Relaxed surfaces of NbTeMn (F-43m)

Miller indices refer to the conventional cell with roughly a = 6.0 Å. A slab's termination, or an adsorbate's site, needn't be the most stable one. Unless it was free, the lattice is the bulk crystal's, which may come from another functional.

A (111) slab (5 Mn, 5 Nb and 5 Te atoms), relaxed in r2SCAN+rVV10 with the first 7 atoms held:
15
Lattice="4.1972 0 0 -2.0986 3.6349 0 0 0 30.2015" pbc="T T F"
Mn 0 0 11.674
Nb 0 2.423 12.53
Te 0 0 14.244
Mn 0 2.423 15.101
Nb 2.099 1.212 15.957
Te 0 2.423 17.671
Mn 2.099 1.212 18.528
Te 0 2.423 7.417
Mn 2.099 1.212 8.274
Nb 0 0 9.08
Te 2.099 1.212 10.821
Nb 0 0 19.374
Te 2.099 1.212 21.122
Mn 0 0 21.915
Nb 0 2.423 22.742

A (110) slab (7 Mn, 7 Nb and 7 Te atoms), relaxed in r2SCAN+rVV10:
21
Lattice="4.1972 0 0 0 5.9357 0 0 0 27.3716" pbc="T T F"
Te 0 3.025 7.23
Nb 0 5.933 7.483
Mn 2.099 1.439 7.552
Nb 2.099 2.924 9.412
Mn 0 4.485 9.461
Te 2.099 5.905 9.54
Nb 0 0.008 11.599
Mn 2.099 1.488 11.602
Te 0 2.976 11.569
Te 2.099 0.004 13.686
Nb 2.099 2.977 13.686
Mn 0 4.462 13.686
Nb 0 0.008 15.773
Mn 2.099 1.488 15.769
Te 0 2.976 15.803
Te 2.099 5.905 17.832
Mn 0 4.485 17.91
Nb 2.099 2.924 17.959
Mn 2.099 1.439 19.819
Nb 0 5.933 19.888
Te 0 3.025 20.141

A (331) slab (10 Mn, 10 Nb and 10 Te atoms), relaxed in r2SCAN+rVV10 with the first 12 atoms held:
30
Lattice="4.1972 0 0 2.0986 9.1476 0 0 0 27.7166" pbc="T T F"
Te 4.197 3.852 11.475
Mn 2.099 2.407 11.816
Nb 4.197 0.963 12.156
Te 2.099 7.222 12.837
Mn 4.197 5.777 13.177
Nb 2.099 4.333 13.518
Te 2.099 1.444 14.199
Mn 0 0 14.539
Nb 4.197 7.703 14.88
Te 4.197 4.815 15.561
Mn 2.099 3.37 15.901
Nb 4.197 1.926 16.241
Te 4.197 2.799 7.379
Mn 2.099 1.379 7.896
Nb 2.099 9.127 8.167
Te 2.099 6.271 8.64
Mn 4.197 4.786 9.096
Nb 2.099 3.358 9.38
Te 2.099 0.461 10.179
Mn 2.099 8.196 10.437
Nb 4.197 6.704 10.732
Te 2.099 8.151 16.931
Mn 4.197 6.77 17.306
Nb 2.099 5.243 17.686
Te 2.099 2.328 18.246
Mn 4.197 0.956 18.575
Nb 4.197 8.628 18.959
Te 4.197 5.821 19.796
Mn 2.099 4.181 19.854
Nb 4.197 2.758 20.193

A (100) slab (10 Mn, 10 Nb and 10 Te atoms), relaxed in r2SCAN+rVV10:
30
Lattice="5.9357 0 0 0 5.9357 0 0 0 29.6193" pbc="T T F"
Mn 1.484 4.452 7.756
Te 3.107 0.139 8.763
Te 5.797 2.829 8.763
Nb 2.841 3.094 8.955
Nb 0.127 5.81 8.955
Mn 1.484 1.484 10.382
Mn 4.452 4.452 10.383
Nb 2.973 0.006 11.803
Nb 5.93 2.962 11.803
Te 5.935 0 11.871
Te 2.969 2.967 11.871
Mn 4.452 1.484 13.319
Mn 1.484 4.452 13.332
Nb 0.002 0 14.81
Te 2.97 0 14.81
Nb 2.965 2.968 14.81
Te 5.934 2.968 14.81
Mn 1.484 1.484 16.287
Mn 4.452 4.452 16.3
Te 5.935 0 17.748
Te 2.969 2.968 17.748
Nb 5.93 2.974 17.817
Nb 2.973 5.93 17.817
Mn 4.452 1.484 19.237
Mn 1.484 4.452 19.237
Nb 0.127 0.126 20.665
Nb 2.841 2.842 20.665
Te 5.797 3.106 20.856
Te 3.107 5.797 20.856
Mn 1.484 1.484 21.863
